Relaxed point defects in ZrTaC2 (R-3m)

Each is one defect in a periodic cell, named by the atoms that it adds and removes. Nearby atoms may have rearranged, and its site needn't be the most stable one. Unless it was free, the lattice is the bulk crystal's, which may come from another functional.

One interstitial H atom (C6HTa3Zr3), relaxed in r2SCAN with the lattice free:
13
Lattice="4.8927 2.8286 -0.0005 -4.8927 2.8286 -0.0005 0 -1.8867 5.2958" pbc="T T T"
H 0.002 3.775 0.341
C -1.633 0.937 1.404
C 1.637 0.937 1.404
C 0.002 3.774 1.475
Ta -3.223 1.911 2.646
Ta 3.227 1.911 2.646
Ta 0.002 1.835 2.679
C 0.002 0.011 3.899
C -1.62 2.821 3.899
C 1.624 2.821 3.899
Zr 0.002 -1.799 5.25
Zr -1.702 0.892 5.281
Zr 1.707 0.892 5.281
